Relaxed structures from a DFT study of CCF3 adsorbed on Ir(111)

They can include metastable forms and reference structures, such as a clean host or a free molecule. Learned potentials proposed many of the starting structures, and made any amorphous part.

A slab (C2F3Ir96), relaxed in rev-vdW-DF2 with the first 64 atoms held:
101
Lattice="10.9144 0 0 -5.4572 9.4522 0 0 0 27.5" pbc="T T F"
Ir 1.364 0.788 6
Ir 4.093 0.788 6
Ir 6.822 0.788 6
Ir 9.55 0.788 6
Ir 0 3.151 6
Ir 2.729 3.151 6
Ir 5.457 3.151 6
Ir 8.186 3.151 6
Ir -1.364 5.514 6
Ir 1.364 5.514 6
Ir 4.093 5.514 6
Ir 6.822 5.514 6
Ir -2.729 7.877 6
Ir 0 7.877 6
Ir 2.729 7.877 6
Ir 5.457 7.877 6
Ir 0 0 8.228
Ir 2.729 0 8.228
Ir 5.457 0 8.228
Ir 8.186 0 8.228
Ir -1.364 2.363 8.228
Ir 1.364 2.363 8.228
Ir 4.093 2.363 8.228
Ir 6.822 2.363 8.228
Ir -2.729 4.726 8.228
Ir 0 4.726 8.228
Ir 2.729 4.726 8.228
Ir 5.457 4.726 8.228
Ir -4.093 7.089 8.228
Ir -1.364 7.089 8.228
Ir 1.364 7.089 8.228
Ir 4.093 7.089 8.228
Ir 0 1.575 10.456
Ir 2.729 1.575 10.456
Ir 5.457 1.575 10.456
Ir 8.186 1.575 10.456
Ir -1.364 3.938 10.456
Ir 1.364 3.938 10.456
Ir 4.093 3.938 10.456
Ir 6.822 3.938 10.456
Ir -2.729 6.301 10.456
Ir 0 6.301 10.456
Ir 2.729 6.301 10.456
Ir 5.457 6.301 10.456
Ir -4.093 8.665 10.456
Ir -1.364 8.665 10.456
Ir 1.364 8.665 10.456
Ir 4.093 8.665 10.456
Ir 1.364 0.788 12.684
Ir 4.093 0.788 12.684
Ir 6.822 0.788 12.684
Ir 9.55 0.788 12.684
Ir 0 3.151 12.684
Ir 2.729 3.151 12.684
Ir 5.457 3.151 12.684
Ir 8.186 3.151 12.684
Ir -1.364 5.514 12.684
Ir 1.364 5.514 12.684
Ir 4.093 5.514 12.684
Ir 6.822 5.514 12.684
Ir -2.729 7.877 12.684
Ir 0 7.877 12.684
Ir 2.729 7.877 12.684
Ir 5.457 7.877 12.684
Ir 0.006 0 14.907
Ir 5.458 0 14.902
Ir 8.189 0.002 14.896
Ir -1.365 2.368 14.9
Ir 1.369 2.36 14.896
Ir 4.101 2.362 14.896
Ir 6.839 2.369 14.91
Ir -2.727 4.725 14.884
Ir -0.005 4.724 14.9
Ir 2.732 4.721 14.907
Ir 5.469 4.73 14.9
Ir -1.36 7.071 14.91
Ir 1.365 7.085 14.896
Ir 4.097 7.087 14.898
Ir 6.825 7.077 14.9
Ir -2.723 9.445 14.896
Ir 8.202 1.527 17.08
Ir 0.016 1.569 17.086
Ir 2.744 1.566 17.08
Ir 5.468 1.571 17.085
Ir 1.377 3.928 17.087
Ir 4.11 3.924 17.083
Ir 0.05 6.311 17.08
Ir 2.74 6.295 17.083
Ir 5.429 6.318 17.079
Ir -4.072 8.657 17.083
Ir -1.355 8.657 17.085
Ir 1.374 8.659 17.082
Ir 4.104 8.658 17.083
Ir -1.297 3.899 17.164
Ir 6.788 3.91 17.163
Ir -2.721 6.344 17.163
C -2.703 4.712 18.36
C -2.698 4.709 19.872
F 8.206 3.446 20.363
F -1.597 5.329 20.362
F 7.131 5.35 20.37

A slab (C2F3Ir96), relaxed in rev-vdW-DF2 with the first 64 atoms held:
101
Lattice="10.9144 0 0 -5.4572 9.4522 0 0 0 27.5" pbc="T T F"
Ir 1.364 0.788 6
Ir 4.093 0.788 6
Ir 6.822 0.788 6
Ir 9.55 0.788 6
Ir 0 3.151 6
Ir 2.729 3.151 6
Ir 5.457 3.151 6
Ir 8.186 3.151 6
Ir -1.364 5.514 6
Ir 1.364 5.514 6
Ir 4.093 5.514 6
Ir 6.822 5.514 6
Ir -2.729 7.877 6
Ir 0 7.877 6
Ir 2.729 7.877 6
Ir 5.457 7.877 6
Ir 0 0 8.228
Ir 2.729 0 8.228
Ir 5.457 0 8.228
Ir 8.186 0 8.228
Ir -1.364 2.363 8.228
Ir 1.364 2.363 8.228
Ir 4.093 2.363 8.228
Ir 6.822 2.363 8.228
Ir -2.729 4.726 8.228
Ir 0 4.726 8.228
Ir 2.729 4.726 8.228
Ir 5.457 4.726 8.228
Ir -4.093 7.089 8.228
Ir -1.364 7.089 8.228
Ir 1.364 7.089 8.228
Ir 4.093 7.089 8.228
Ir 0 1.575 10.456
Ir 2.729 1.575 10.456
Ir 5.457 1.575 10.456
Ir 8.186 1.575 10.456
Ir -1.364 3.938 10.456
Ir 1.364 3.938 10.456
Ir 4.093 3.938 10.456
Ir 6.822 3.938 10.456
Ir -2.729 6.301 10.456
Ir 0 6.301 10.456
Ir 2.729 6.301 10.456
Ir 5.457 6.301 10.456
Ir -4.093 8.665 10.456
Ir -1.364 8.665 10.456
Ir 1.364 8.665 10.456
Ir 4.093 8.665 10.456
Ir 1.364 0.788 12.684
Ir 4.093 0.788 12.684
Ir 6.822 0.788 12.684
Ir 9.55 0.788 12.684
Ir 0 3.151 12.684
Ir 2.729 3.151 12.684
Ir 5.457 3.151 12.684
Ir 8.186 3.151 12.684
Ir -1.364 5.514 12.684
Ir 1.364 5.514 12.684
Ir 4.093 5.514 12.684
Ir 6.822 5.514 12.684
Ir -2.729 7.877 12.684
Ir 0 7.877 12.684
Ir 2.729 7.877 12.684
Ir 5.457 7.877 12.684
Ir -1.359 2.356 14.896
Ir 1.365 2.363 14.902
Ir 4.096 2.365 14.896
Ir 6.827 2.363 14.908
Ir -2.724 4.723 14.896
Ir 0.008 4.725 14.896
Ir 2.746 4.732 14.91
Ir 5.457 4.731 14.9
Ir -1.361 7.085 14.908
Ir 1.376 7.093 14.9
Ir 4.095 7.088 14.884
Ir 6.817 7.087 14.9
Ir -2.729 9.449 14.896
Ir 0.004 9.45 14.899
Ir 2.731 9.44 14.9
Ir 5.461 9.434 14.91
Ir 0.009 1.568 17.085
Ir 2.738 1.57 17.082
Ir 5.468 1.569 17.083
Ir 8.207 1.568 17.083
Ir -1.349 3.93 17.08
Ir 1.375 3.934 17.085
Ir 4.109 3.89 17.08
Ir 6.838 3.933 17.087
Ir -2.715 6.291 17.087
Ir 0.017 6.287 17.083
Ir -4.043 8.675 17.08
Ir -1.353 8.659 17.083
Ir 1.336 8.681 17.079
Ir 2.695 6.273 17.163
Ir 5.525 6.263 17.164
Ir 4.101 8.707 17.163
C 4.118 7.075 18.359
C 4.122 7.072 19.871
F 4.13 5.809 20.361
F 3.028 7.697 20.369
F 5.214 7.707 20.361

A slab (C2F3Ir96), relaxed in rev-vdW-DF2 with the first 64 atoms held:
101
Lattice="10.9144 0 0 -5.4572 9.4522 0 0 0 27.5" pbc="T T F"
Ir 1.364 0.788 6
Ir 4.093 0.788 6
Ir 6.822 0.788 6
Ir 9.55 0.788 6
Ir 0 3.151 6
Ir 2.729 3.151 6
Ir 5.457 3.151 6
Ir 8.186 3.151 6
Ir -1.364 5.514 6
Ir 1.364 5.514 6
Ir 4.093 5.514 6
Ir 6.822 5.514 6
Ir -2.729 7.877 6
Ir 0 7.877 6
Ir 2.729 7.877 6
Ir 5.457 7.877 6
Ir 0 0 8.228
Ir 2.729 0 8.228
Ir 5.457 0 8.228
Ir 8.186 0 8.228
Ir -1.364 2.363 8.228
Ir 1.364 2.363 8.228
Ir 4.093 2.363 8.228
Ir 6.822 2.363 8.228
Ir -2.729 4.726 8.228
Ir 0 4.726 8.228
Ir 2.729 4.726 8.228
Ir 5.457 4.726 8.228
Ir -4.093 7.089 8.228
Ir -1.364 7.089 8.228
Ir 1.364 7.089 8.228
Ir 4.093 7.089 8.228
Ir 0 1.575 10.456
Ir 2.729 1.575 10.456
Ir 5.457 1.575 10.456
Ir 8.186 1.575 10.456
Ir -1.364 3.938 10.456
Ir 1.364 3.938 10.456
Ir 4.093 3.938 10.456
Ir 6.822 3.938 10.456
Ir -2.729 6.301 10.456
Ir 0 6.301 10.456
Ir 2.729 6.301 10.456
Ir 5.457 6.301 10.456
Ir -4.093 8.665 10.456
Ir -1.364 8.665 10.456
Ir 1.364 8.665 10.456
Ir 4.093 8.665 10.456
Ir 1.364 0.788 12.684
Ir 4.093 0.788 12.684
Ir 6.822 0.788 12.684
Ir 9.55 0.788 12.684
Ir 0 3.151 12.684
Ir 2.729 3.151 12.684
Ir 5.457 3.151 12.684
Ir 8.186 3.151 12.684
Ir -1.364 5.514 12.684
Ir 1.364 5.514 12.684
Ir 4.093 5.514 12.684
Ir 6.822 5.514 12.684
Ir -2.729 7.877 12.684
Ir 0 7.877 12.684
Ir 2.729 7.877 12.684
Ir 5.457 7.877 12.684
Ir 5.467 0.002 14.904
Ir 10.913 -0.001 14.903
Ir 1.364 2.365 14.903
Ir 4.102 2.365 14.903
Ir 6.834 2.366 14.909
Ir 9.548 2.364 14.909
Ir 0.005 4.724 14.883
Ir 2.731 4.726 14.905
Ir 5.453 4.729 14.882
Ir 8.189 4.713 14.909
Ir -1.361 7.08 14.904
Ir 1.368 7.087 14.904
Ir 4.094 7.088 14.905
Ir 6.825 7.08 14.903
Ir 2.733 9.449 14.883
Ir -2.725 9.45 14.893
Ir 0.054 1.544 17.091
Ir 2.742 1.57 17.079
Ir 5.428 1.551 17.087
Ir 1.362 3.935 17.078
Ir 4.116 3.934 17.078
Ir -2.722 6.339 17.087
Ir 0.007 6.28 17.078
Ir 2.736 6.297 17.084
Ir 5.473 6.284 17.078
Ir -4.082 8.655 17.079
Ir -1.345 8.653 17.083
Ir 1.386 8.67 17.078
Ir 4.095 8.668 17.078
Ir 8.204 1.548 17.186
Ir -1.332 3.937 17.186
Ir 6.81 3.945 17.191
C 8.191 3.148 18.43
C 8.189 3.149 19.935
F 7.098 2.514 20.429
F 9.284 2.522 20.432
F 8.184 4.412 20.429
